Relaxed surfaces of FeRuSi2 (P21)

Miller indices refer to the conventional cell with roughly a = 4.6 Å, b = 4.6 Å, c = 4.6 Å, beta = 90.2°. A slab's termination, or an adsorbate's site, needn't be the most stable one. Unless it was free, the lattice is the bulk crystal's, which may come from another functional.

A (100) slab (8 Fe, 8 Ru and 16 Si atoms), relaxed in RPBE:
32
Lattice="4.632 0 0 0 9.2478 0 0 0 22.4786" pbc="T T F"
Si 1.585 1.761 7.393
Si 1.585 6.385 7.393
Fe 0.732 4.127 7.495
Fe 0.732 8.751 7.495
Si 3.027 4.155 7.923
Si 3.027 8.779 7.923
Ru 3.953 1.761 8.271
Ru 3.953 6.385 8.271
Ru 1.723 2.857 9.622
Ru 1.723 7.481 9.622
Si 0.742 0.455 9.713
Si 0.742 5.079 9.713
Si 3.933 2.763 10.506
Si 3.933 7.387 10.506
Fe 2.943 0.534 10.637
Fe 2.943 5.158 10.637
Fe 0.627 4.108 11.842
Fe 0.627 8.732 11.842
Si 1.617 1.88 11.973
Si 1.617 6.503 11.973
Si 3.058 4.187 12.766
Si 3.058 8.811 12.766
Ru 4.039 1.785 12.856
Ru 4.039 6.409 12.856
Ru 1.637 2.881 14.208
Ru 1.637 7.505 14.208
Si 0.711 0.487 14.556
Si 0.711 5.111 14.556
Fe 3.048 0.515 14.983
Fe 3.048 5.139 14.983
Si 3.901 2.881 15.086
Si 3.901 7.505 15.086

A (100) slab with H added as an adsorbate (16 Fe, 1 H, 16 Ru and 32 Si atoms), relaxed in RPBE with the first 36 atoms held:
65
Lattice="-9.264 0 0 -4.632 -9.2478 0 0 0 22.4786" pbc="T T F"
Si -12.311 -7.487 6.143
Si -7.679 -7.487 6.143
Si -7.679 -2.863 6.143
Si -3.047 -2.863 6.143
Fe -8.532 -5.121 6.245
Fe -3.9 -5.121 6.245
Fe -8.532 -0.497 6.245
Fe -3.9 -0.497 6.245
Si -10.869 -5.093 6.673
Si -6.237 -5.093 6.673
Si -6.237 -0.469 6.673
Si -1.605 -0.469 6.673
Ru -9.943 -7.486 7.021
Ru -5.311 -7.486 7.021
Ru -9.943 -2.863 7.021
Ru -5.311 -2.863 7.021
Ru -12.173 -6.39 8.372
Ru -7.541 -6.39 8.372
Ru -7.541 -1.767 8.372
Ru -2.909 -1.767 8.372
Si -13.154 -8.792 8.463
Si -8.522 -8.792 8.463
Si -8.522 -4.168 8.463
Si -3.89 -4.168 8.463
Si -9.963 -6.485 9.256
Si -5.331 -6.485 9.256
Si -9.963 -1.861 9.256
Si -5.331 -1.861 9.256
Fe -10.953 -8.713 9.387
Fe -6.321 -8.713 9.387
Fe -10.953 -4.089 9.387
Fe -6.321 -4.089 9.387
Fe -8.637 -5.14 10.592
Fe -4.005 -5.14 10.592
Fe -8.637 -0.516 10.592
Fe -4.005 -0.516 10.592
Si -12.285 -7.361 10.722
Si -7.651 -7.375 10.72
Si -7.65 -2.748 10.719
Si -3.01 -2.741 10.724
Si -10.844 -5.066 11.515
Si -6.207 -5.052 11.518
Si -6.2 -0.439 11.515
Si -1.56 -0.424 11.515
Ru -9.867 -7.458 11.601
Ru -5.231 -7.467 11.624
Ru -9.861 -2.842 11.608
Ru -5.215 -2.834 11.612
Ru -7.643 -6.36 12.945
Ru -7.62 -1.762 12.949
Ru -12.282 -6.374 12.972
Ru -2.967 -1.705 12.959
Si -13.176 -8.804 13.23
Si -8.546 -8.748 13.288
Si -8.552 -4.136 13.316
Si -3.917 -4.128 13.299
Fe -10.843 -8.737 13.733
Fe -10.857 -4.119 13.728
Si -10.01 -6.372 13.837
Si -5.386 -6.396 13.838
Fe -6.207 -4.118 13.754
Si -5.355 -1.742 13.834
Fe -6.197 -8.76 13.857
Si -9.983 -1.788 13.866
H -5.466 -7.778 14.928
